Relaxed structures from a DFT study of interstitial Cu at the threading mixed (a+c) dislocation in GaN (P63mc)

They can include metastable forms and reference structures, such as a clean host or a free molecule. Learned potentials proposed many of the starting structures, and made any amorphous part.

The defect in the dipole's cell (CuGa336N336, charge +1), relaxed in r2SCAN:
673
Lattice="19.2073 -19.3712 2.4399 18.9034 19.3712 -3.2153 0 0 10.3674" pbc="T T T"
N 21.713 9.214 -1.77
N 16.953 12.007 -1.837
N 23.345 11.992 -1.784
N 20.18 11.983 -1.74
N 15.555 14.871 -1.742
Ga 13.669 10.172 -1.556
N 18.783 14.764 -1.627
N 21.952 14.759 -1.619
Ga 28.035 7.455 -1.507
Ga 26.449 10.166 -1.37
N 20.673 17.538 -1.405
N 17.526 17.587 -1.391
Ga 16.894 10.121 -1.263
Ga 15.34 12.963 -1.28
Ga 24.912 7.423 -1.2
Ga 23.303 10.156 -1.174
Ga 24.945 12.916 -1.179
Ga 26.62 4.712 -1.127
Ga 18.547 7.352 -1.138
Ga 21.758 7.387 -1.083
Ga 20.12 10.13 -1.138
Ga 18.591 12.895 -1.101
Ga 21.789 12.904 -1.074
Ga 20.332 4.614 -0.918
Ga 23.507 4.649 -0.942
Ga 17.259 15.715 -0.946
Ga 20.409 15.676 -0.91
Ga 28.616 2.062 -0.775
Ga 25.45 1.92 -0.703
Ga 19.149 18.465 -0.675
Ga 35.35 0.98 -0.593
Ga 32.171 1.237 -0.591
Ga 19.134 1.827 -0.634
Ga 22.293 1.869 -0.645
Ga 30.355 -0.664 -0.505
Ga 24.181 -0.884 -0.354
Ga 27.306 -0.787 -0.388
N 32.605 4.821 -0.375
N 7.085 4.641 -0.281
Ga 12.852 0.542 -0.13
Ga 34.176 3.78 -0.097
N 10.359 4.578 -0.114
N 8.862 7.394 -0.071
Ga 29.081 -3.538 -0.034
Ga 9.89 0.844 0.032
Ga 6.745 0.915 0.045
Ga 3.585 0.923 0.066
N 10.523 10.21 0.085
N 12.121 7.326 0.216
Ga 16.775 -3.796 0.304
Ga 5.452 3.697 0.268
Ga 8.661 3.666 0.331
N 29.536 4.83 0.264
N 13.724 4.41 0.402
Ga 7.209 6.468 0.449
N 27.971 7.483 0.434
N 13.733 10.169 0.419
Ga 11.932 3.576 0.556
Ga 10.429 6.413 0.635
N 15.333 7.282 0.592
N 26.402 10.188 0.574
Ga 31.194 -6.315 0.69
N 12.198 -4.771 0.72
Ga 31.201 4.207 0.672
N 24.892 7.418 0.746
N 16.924 10.122 0.703
N 15.401 12.978 0.693
Ga 15.389 -6.584 0.824
N 26.595 4.691 0.815
N 18.568 7.331 0.825
N 20.121 10.134 0.819
N 23.281 10.166 0.777
N 24.899 12.949 0.77
N 10.64 -7.436 0.881
N 17.129 4.506 0.922
Ga 29.596 6.638 0.887
N 21.761 7.375 0.87
Ga 12.08 9.202 0.86
N 18.592 12.919 0.86
N 21.762 12.929 0.879
N 20.363 4.582 1.042
N 23.523 4.624 1.009
Ga 13.675 6.288 1.017
N 17.222 15.741 1.013
N 20.368 15.711 1.045
N 33.64 -1.51 1.078
Ga 28.014 9.287 1.062
Ga 13.736 12.01 1.088
N 7.553 -7.387 1.238
Ga 13.838 -4.058 1.178
N 28.727 2.013 1.187
Ga 15.287 9.162 1.197
Ga 12.272 -6.581 1.33
N 9.229 -4.665 1.266
Cu 31.076 -3.178 1.29
N 30.554 -1.185 1.328
N 16.01 1.641 1.343
N 19.167 1.783 1.325
N 22.335 1.836 1.312
N 25.509 1.887 1.256
Ga 26.499 6.537 1.316
Ga 24.88 9.25 1.344
N 19.088 18.505 1.278
N 35.393 1.081 1.367
N 32.195 1.34 1.366
Ga 28.189 3.845 1.402
Ga 16.955 6.397 1.404
Ga 18.518 9.194 1.413
Ga 16.961 11.968 1.377
Ga 23.351 11.99 1.45
Ga 10.689 -9.236 1.498
N 6.174 -4.608 1.502
Ga 33.459 -3.346 1.478
Ga 20.191 6.449 1.549
Ga 23.37 6.48 1.519
Ga 21.722 9.223 1.461
Ga 20.176 11.971 1.487
Ga 15.614 14.774 1.512
N 11.207 -1.984 1.56
N 21.067 -0.962 1.641
N 24.225 -0.917 1.6
N 27.358 -0.799 1.563
Ga 15.602 3.512 1.579
Ga 18.775 14.74 1.607
Ga 21.938 14.745 1.614
N 8.072 -1.848 1.686
N 14.76 -1.363 1.695
N 17.893 -1.054 1.709
Ga 18.808 3.653 1.737
Ga 25.131 3.739 1.679
Ga 9.165 -6.502 1.78
Ga 10.832 -3.82 1.847
N 4.921 -1.831 1.771
Ga 35.267 -0.782 1.815
N 12.834 0.572 1.798
Ga 21.995 3.699 1.761
N 34.133 3.86 1.839
Ga 17.494 17.549 1.843
Ga 20.645 17.518 1.827
N 22.977 -3.708 1.909
N 26.133 -3.67 1.92
N 29.136 -3.5 1.895
N 19.844 -3.747 1.999
Ga 32.157 -0.529 1.952
N 3.612 0.948 2.02
N 6.77 0.943 1.999
N 9.905 0.886 1.983
Ga 23.972 0.955 2.026
Ga 27.176 1.066 1.982
N 23.074 -14.727 2.128
N 24.79 -6.467 2.133
Ga 7.778 -3.705 2.138
Ga 17.666 0.833 2.093
Ga 20.802 0.913 2.063
N 19.905 -14.721 2.203
N 24.824 -11.977 2.244
N 23.257 -9.233 2.243
N 21.603 -6.49 2.165
N 16.755 -3.88 2.24
Ga 14.655 0.58 2.242
Ga 30.492 1.916 2.163
Ga 33.865 2.009 2.161
N 5.476 3.723 2.225
N 21.627 -11.984 2.267
N 20.083 -9.251 2.348
N 26.473 -9.216 2.296
N 28.027 -6.425 2.272
Ga 4.655 -3.689 2.267
Ga 25.86 -1.783 2.324
Ga 28.96 -1.667 2.304
N 8.692 3.702 2.294
N 16.785 -14.661 2.403
N 18.472 -11.971 2.434
N 18.461 -6.537 2.357
Ga 19.541 -1.881 2.421
Ga 22.696 -1.837 2.354
Ga 12.881 -1.399 2.401
Ga 9.716 -0.999 2.385
N 7.231 6.488 2.408
Ga 16.385 -2.033 2.522
Ga 3.384 -0.917 2.508
Ga 6.542 -0.926 2.459
N 11.968 3.602 2.515
N 31.046 3.804 2.493
Ga 19.626 -18.445 2.552
N 16.934 -9.252 2.612
Ga 24.597 -4.59 2.622
N 10.466 6.432 2.601
Ga 21.484 -15.681 2.736
N 31.383 -6.301 2.695
Ga 21.453 -4.625 2.664
Ga 27.81 -4.529 2.712
Ga 11.57 1.704 2.713
Ga 8.396 1.821 2.728
Ga 5.23 1.855 2.72
N 15.345 -11.922 2.752
Ga 23.215 -7.379 2.817
N 15.332 -6.557 2.763
Ga 18.368 -4.683 2.842
Ga 2.07 1.856 2.752
N 29.541 6.55 2.825
N 12.121 9.198 2.833
Ga 18.347 -15.671 2.856
Ga 20.062 -12.917 2.946
Ga 23.221 -12.91 2.851
Ga 21.687 -10.157 2.928
Ga 24.861 -10.135 2.896
Ga 20.073 -7.413 2.934
Ga 26.412 -7.347 2.86
Ga 7.106 4.615 2.941
Ga 32.69 4.685 2.893
Ga 28.077 -10.115 3.02
N 13.784 -9.236 3.009
N 13.719 -3.774 2.995
N 13.737 6.299 2.995
N 27.967 9.247 3.002
Ga 18.546 -10.162 3.114
Ga 29.67 -7.267 3.116
Ga 10.365 4.533 3.099
Ga 8.848 7.375 3.144
N 13.738 12.055 3.058
Ga 16.941 -12.883 3.185
N 12.206 -11.888 3.205
Ga 16.96 -7.435 3.225
N 15.315 9.17 3.168
N 12.21 -6.524 3.269
Ga 15.308 -4.717 3.319
N 28.103 3.738 3.349
N 26.449 6.484 3.26
N 24.854 9.23 3.291
Ga 10.481 10.18 3.292
N 16.971 11.991 3.344
Ga 15.415 -10.129 3.446
N 10.633 -9.203 3.44
N 33.325 -3.483 3.381
N 16.981 6.38 3.37
Ga 12.08 7.296 3.426
N 18.531 9.194 3.374
N 21.715 9.213 3.414
N 20.183 11.982 3.444
N 23.346 11.993 3.399
Ga 31.72 -4.572 3.51
N 15.54 3.523 3.517
Ga 29.667 4.782 3.54
N 20.182 6.426 3.505
N 23.339 6.446 3.47
N 15.544 14.831 3.461
Ga 13.848 -12.763 3.601
N 25.072 3.679 3.626
Ga 13.758 4.417 3.637
Ga 13.683 10.151 3.642
N 18.767 14.766 3.566
N 21.946 14.76 3.567
Ga 13.835 -7.439 3.665
N 9.104 -6.46 3.723
N 18.768 3.622 3.695
N 21.948 3.655 3.715
Ga 28.032 7.46 3.681
N 10.735 -3.735 3.782
N 35.179 -0.783 3.762
Ga 15.298 7.286 3.805
Ga 26.449 10.167 3.815
N 20.659 17.537 3.782
N 17.491 17.572 3.796
Ga 12.264 -10.094 3.869
N 32.133 -0.558 3.876
N 27.095 0.976 3.938
Ga 16.903 10.111 3.924
Ga 15.361 12.928 3.915
Ga 12.348 -4.724 3.966
N 17.619 0.791 4.042
N 20.75 0.862 4.016
N 23.908 0.897 3.982
N 30.321 1.371 3.989
Ga 18.55 7.348 4.047
Ga 24.912 7.424 3.985
Ga 20.123 10.129 4.047
Ga 23.304 10.157 4.011
Ga 24.945 12.917 4.006
Ga 10.707 -7.411 4.127
N 7.709 -3.655 4.083
N 33.856 2.091 4.11
Ga 17.084 4.555 4.136
Ga 26.616 4.714 4.061
Ga 21.759 7.386 4.101
Ga 18.594 12.893 4.085
Ga 21.789 12.905 4.111
N 4.6 -3.647 4.217
N 14.618 0.551 4.174
Ga 23.508 4.646 4.243
N 22.654 -1.89 4.308
N 25.828 -1.844 4.281
N 28.99 -1.763 4.259
Ga 33.548 -1.68 4.316
N 12.826 -1.323 4.336
N 9.655 -0.946 4.344
Ga 20.334 4.612 4.267
Ga 17.212 15.7 4.251
Ga 20.396 15.674 4.277
N 19.494 -1.937 4.375
N 6.48 -0.879 4.414
Ga 28.59 2.074 4.412
N 19.653 -18.409 4.509
Ga 7.579 -7.382 4.479
Ga 9.26 -4.688 4.511
N 16.384 -2.113 4.472
N 3.325 -0.875 4.461
Ga 19.138 1.824 4.549
Ga 22.298 1.865 4.538
Ga 25.456 1.91 4.481
Ga 19.123 18.458 4.509
N 21.417 -4.667 4.615
N 24.607 -4.626 4.58
Ga 35.377 1 4.604
Ga 32.242 1.247 4.645
Ga 15.986 1.715 4.566
N 21.5 -15.655 4.689
Ga 6.169 -4.621 4.739
N 27.896 -4.561 4.691
Ga 30.339 -0.535 4.668
N 11.507 1.789 4.67
N 2.018 1.894 4.705
N 5.183 1.894 4.674
N 8.356 1.87 4.683
N 18.35 -15.624 4.805
N 23.228 -12.892 4.805
N 23.199 -7.393 4.772
N 26.425 -7.356 4.822
N 18.295 -4.743 4.786
Ga 11.154 -2.069 4.794
Ga 24.208 -0.891 4.829
Ga 27.354 -0.817 4.808
N 32.557 4.765 4.821
N 20.051 -12.897 4.894
N 21.671 -10.153 4.878
N 24.868 -10.129 4.853
N 20.028 -7.434 4.881
Ga 8.041 -1.88 4.914
Ga 14.733 -1.281 4.934
Ga 17.875 -0.994 4.932
Ga 21.047 -0.925 4.868
N 7.085 4.639 4.902
N 28.102 -10.117 4.985
Ga 4.893 -1.851 5.002
N 16.9 -12.865 5.126
N 18.506 -10.165 5.058
N 29.716 -7.299 5.082
Ga 22.981 -3.678 5.137
Ga 26.178 -3.635 5.135
Ga 12.854 0.542 5.053
Ga 34.176 3.787 5.097
N 10.36 4.576 5.069
N 8.858 7.387 5.11
N 16.888 -7.473 5.168
Ga 19.841 -3.71 5.232
Ga 9.892 0.844 5.215
Ga 6.747 0.916 5.229
Ga 18.132 -17.477 5.276
N 15.19 -4.812 5.255
Ga 29.48 -3.588 5.344
Ga 3.59 0.925 5.251
N 10.513 10.189 5.262
Ga 19.964 -14.745 5.439
Ga 23.113 -14.749 5.358
N 15.348 -10.165 5.387
Ga 21.606 -6.464 5.397
Ga 24.78 -6.438 5.359
N 31.354 -4.424 5.353
N 12.12 7.323 5.399
N 13.751 -12.855 5.542
Ga 21.658 -11.989 5.501
Ga 24.835 -11.981 5.471
Ga 23.264 -9.219 5.473
Ga 26.461 -9.203 5.519
Ga 28.005 -6.404 5.482
Ga 16.781 -3.797 5.488
Ga 5.452 3.697 5.451
Ga 8.661 3.666 5.515
N 29.556 4.794 5.47
Ga 16.86 -14.705 5.642
Ga 20.11 -9.24 5.585
N 13.759 -7.479 5.605
Ga 18.483 -6.51 5.599
N 13.726 4.409 5.587
Ga 7.207 6.465 5.632
N 27.978 7.47 5.619
N 13.722 10.18 5.613
Ga 18.522 -11.986 5.673
Ga 11.933 3.576 5.74
N 12.199 -10.135 5.808
Ga 10.428 6.412 5.819
N 15.331 7.287 5.777
N 26.405 10.184 5.759
Ga 16.977 -9.266 5.856
Ga 31.273 -6.344 5.92
N 12.199 -4.771 5.903
Ga 31.185 4.067 5.929
N 24.893 7.415 5.93
N 16.92 10.126 5.889
N 15.378 12.967 5.88
Ga 15.397 -11.972 6
Ga 15.39 -6.584 6.008
N 26.599 4.683 6.003
N 18.567 7.333 6.009
Ga 12.076 9.201 6.045
N 20.119 10.135 6.003
N 23.281 10.166 5.961
N 18.58 12.917 6.044
N 24.898 12.948 5.954
N 10.641 -7.436 6.065
N 17.128 4.508 6.106
Ga 29.603 6.611 6.075
N 21.761 7.375 6.054
N 21.757 12.929 6.064
N 20.362 4.582 6.226
N 23.523 4.622 6.193
Ga 13.675 6.289 6.2
Ga 28.016 9.277 6.246
N 17.15 15.729 6.204
N 20.344 15.708 6.23
Ga 13.84 -9.264 6.253
N 33.531 -1.662 6.257
Ga 13.688 12.053 6.269
Ga 12.27 -11.922 6.45
N 7.553 -7.386 6.421
Ga 13.84 -4.057 6.361
N 25.493 1.874 6.439
N 28.654 1.994 6.354
Ga 15.278 9.174 6.38
Ga 12.273 -6.58 6.514
N 9.229 -4.665 6.451
Ga 33.209 -3.538 6.527
N 16.009 1.642 6.527
N 19.165 1.783 6.508
N 22.329 1.834 6.495
Ga 26.501 6.53 6.5
Ga 24.88 9.248 6.528
N 19.072 18.499 6.46
N 30.314 -0.564 6.598
N 35.37 1.037 6.56
N 32.245 1.32 6.566
Ga 28.189 3.823 6.605
Ga 16.953 6.4 6.588
Ga 18.514 9.198 6.597
Ga 21.72 9.224 6.645
Ga 16.942 11.978 6.563
Ga 23.348 11.991 6.633
Ga 15.458 14.799 6.642
Ga 10.69 -9.234 6.684
N 6.172 -4.607 6.686
N 11.206 -1.984 6.744
Ga 20.19 6.45 6.732
Ga 23.37 6.479 6.703
Ga 20.169 11.974 6.67
N 21.067 -0.963 6.824
N 24.225 -0.924 6.784
N 27.349 -0.849 6.75
Ga 15.599 3.514 6.76
Ga 18.731 14.742 6.78
Ga 21.924 14.746 6.795
N 8.07 -1.848 6.87
N 14.761 -1.363 6.879
N 17.894 -1.054 6.893
Ga 18.807 3.654 6.92
Ga 21.993 3.698 6.945
Ga 25.13 3.733 6.861
Ga 9.165 -6.501 6.964
Ga 10.833 -3.82 7.031
N 4.915 -1.831 6.956
Ga 35.189 -0.845 6.986
N 12.834 0.572 6.982
N 34.143 3.86 7.028
Ga 17.469 17.542 7.016
Ga 20.633 17.516 7.007
N 22.996 -3.711 7.09
N 26.181 -3.675 7.089
Ga 32.13 -0.608 7.097
N 18.074 -17.442 7.228
N 19.851 -3.748 7.182
N 3.608 0.946 7.205
N 6.769 0.942 7.183
N 9.905 0.886 7.166
Ga 20.798 0.912 7.246
Ga 23.959 0.95 7.21
Ga 27.142 1.032 7.162
Ga 30.346 1.411 7.224
N 23.075 -14.725 7.311
N 21.606 -6.491 7.348
N 24.795 -6.469 7.316
Ga 7.777 -3.705 7.322
N 29.445 -3.586 7.295
Ga 17.665 0.833 7.276
N 19.907 -14.716 7.387
N 24.823 -11.977 7.427
N 23.257 -9.232 7.426
N 28.033 -6.441 7.441
N 16.757 -3.881 7.423
Ga 14.655 0.58 7.426
Ga 33.856 2.011 7.362
N 5.474 3.72 7.409
N 21.627 -11.982 7.451
N 20.082 -9.25 7.532
N 26.472 -9.216 7.479
N 18.46 -6.54 7.541
Ga 4.651 -3.689 7.452
Ga 22.694 -1.84 7.536
Ga 25.851 -1.796 7.513
Ga 29.006 -1.679 7.454
N 8.692 3.701 7.477
N 16.782 -14.657 7.585
N 18.469 -11.97 7.617
Ga 19.54 -1.883 7.604
Ga 12.881 -1.398 7.584
Ga 9.715 -0.999 7.569
Ga 6.538 -0.927 7.643
N 7.227 6.481 7.591
Ga 19.638 -18.441 7.739
Ga 16.385 -2.034 7.705
Ga 3.375 -0.919 7.692
N 11.968 3.601 7.699
N 31.073 3.758 7.748
N 16.928 -9.259 7.797
Ga 21.461 -4.626 7.845
Ga 24.616 -4.594 7.798
Ga 27.825 -4.54 7.845
N 10.464 6.431 7.785
Ga 21.486 -15.679 7.92
N 15.328 -11.941 7.94
N 15.331 -6.559 7.946
N 31.324 -6.331 7.872
Ga 11.57 1.704 7.896
Ga 8.396 1.82 7.911
Ga 2.064 1.851 7.936
Ga 5.227 1.853 7.904
Ga 18.35 -15.663 8.043
Ga 23.22 -12.91 8.035
Ga 23.216 -7.378 8.001
Ga 26.414 -7.348 8.046
Ga 18.371 -4.685 8.025
N 29.542 6.546 8.01
N 12.111 9.199 8.018
Ga 20.062 -12.914 8.13
Ga 21.686 -10.155 8.112
Ga 24.86 -10.136 8.079
Ga 20.074 -7.412 8.118
Ga 7.104 4.611 8.125
Ga 32.679 4.698 8.061
Ga 28.071 -10.126 8.203
N 13.78 -9.24 8.193
N 13.72 -3.775 8.179
N 13.735 6.302 8.178
N 27.967 9.245 8.186
N 13.695 12.095 8.242
Ga 18.544 -10.162 8.297
Ga 29.65 -7.299 8.298
Ga 10.365 4.532 8.282
Ga 8.843 7.367 8.329
Ga 16.937 -12.882 8.37
N 12.199 -11.897 8.387
Ga 16.958 -7.44 8.409
N 26.449 6.482 8.444
N 15.304 9.182 8.351
N 12.21 -6.526 8.453
Ga 15.309 -4.719 8.502
Ga 31.271 -4.449 8.472
N 33.089 -3.564 8.474
N 28.104 3.725 8.544
N 24.853 9.229 8.474
Ga 10.462 10.168 8.478
Ga 15.407 -10.142 8.629
N 10.634 -9.207 8.624
N 16.977 6.385 8.553
Ga 12.079 7.298 8.609
N 18.525 9.2 8.558
N 15.538 3.525 8.7
Ga 29.686 4.754 8.689
N 20.179 6.429 8.689
N 23.338 6.448 8.653
Ga 13.824 -12.803 8.783
Ga 13.834 -7.442 8.849
N 25.069 3.683 8.807
Ga 13.757 4.419 8.82
N 9.104 -6.462 8.907
N 35.141 -0.816 8.928
N 18.765 3.625 8.878
N 21.945 3.658 8.899
N 10.735 -3.735 8.965
N 32.117 -0.602 9.021
Ga 15.294 7.293 8.985
Ga 12.262 -10.104 9.054
Ga 12.348 -4.725 9.15
N 27.084 0.991 9.124
N 17.616 0.792 9.226
N 20.745 0.865 9.199
N 23.9 0.903 9.167
N 30.282 1.261 9.169
Ga 10.707 -7.414 9.31
N 7.706 -3.656 9.267
N 33.825 2.076 9.312
Ga 17.081 4.558 9.318
N 4.592 -3.649 9.402
N 28.884 -1.747 9.39
N 14.616 0.552 9.358
N 22.633 -1.889 9.49
N 25.786 -1.844 9.471
Ga 33.503 -1.73 9.479
N 12.825 -1.322 9.519
N 9.654 -0.947 9.528
N 19.484 -1.937 9.558
N 3.318 -0.877 9.644
N 6.477 -0.88 9.597
N 19.646 -18.416 9.693
Ga 7.579 -7.385 9.663
Ga 9.259 -4.689 9.695
N 16.38 -2.113 9.655
Ga 15.984 1.717 9.749
N 21.39 -4.672 9.795
N 24.534 -4.64 9.753
N 27.657 -4.637 9.785
N 21.497 -15.66 9.873
Ga 6.165 -4.622 9.922
N 11.505 1.79 9.854
N 2.01 1.891 9.889
N 5.18 1.893 9.858
N 8.354 1.87 9.867
N 18.346 -15.639 9.991
N 23.225 -12.897 9.988
N 24.858 -10.139 10.035
N 23.183 -7.403 9.955
N 26.395 -7.379 10.008
N 18.285 -4.744 9.968
Ga 11.153 -2.07 9.978
N 20.049 -12.903 10.078
N 21.666 -10.159 10.062
N 20.022 -7.437 10.065
Ga 8.039 -1.88 10.097
Ga 14.73 -1.281 10.117
Ga 17.87 -0.992 10.115
Ga 21.034 -0.922 10.052
N 18.505 -10.166 10.241
N 28.088 -10.134 10.168
Ga 4.888 -1.851 10.184
N 16.904 -12.865 10.31
N 29.656 -7.34 10.269
N 30.865 -4.539 10.322
Ga 22.941 -3.679 10.321
Ga 26.066 -3.644 10.33
N 16.886 -7.472 10.351
N 15.187 -4.812 10.439
Ga 19.826 -3.709 10.416
Ga 18.114 -17.499 10.458
Ga 23.111 -14.753 10.542
Ga 24.76 -6.446 10.542
Ga 19.96 -14.753 10.622
N 15.351 -10.159 10.569
Ga 21.597 -6.466 10.581
N 13.761 -12.838 10.72
Ga 21.656 -11.994 10.684
Ga 24.831 -11.988 10.654
Ga 23.258 -9.225 10.657
Ga 26.449 -9.216 10.702
Ga 27.962 -6.415 10.67
Ga 16.863 -14.706 10.828
Ga 20.108 -9.241 10.769
N 13.758 -7.479 10.789
Ga 18.48 -6.509 10.782
Ga 18.524 -11.986 10.857
N 12.199 -10.135 10.993
Ga 16.978 -9.264 11.038
Ga 15.401 -11.966 11.177
Ga 13.84 -9.265 11.436
Ga 12.271 -11.926 11.63
N 18.056 -17.455 12.41
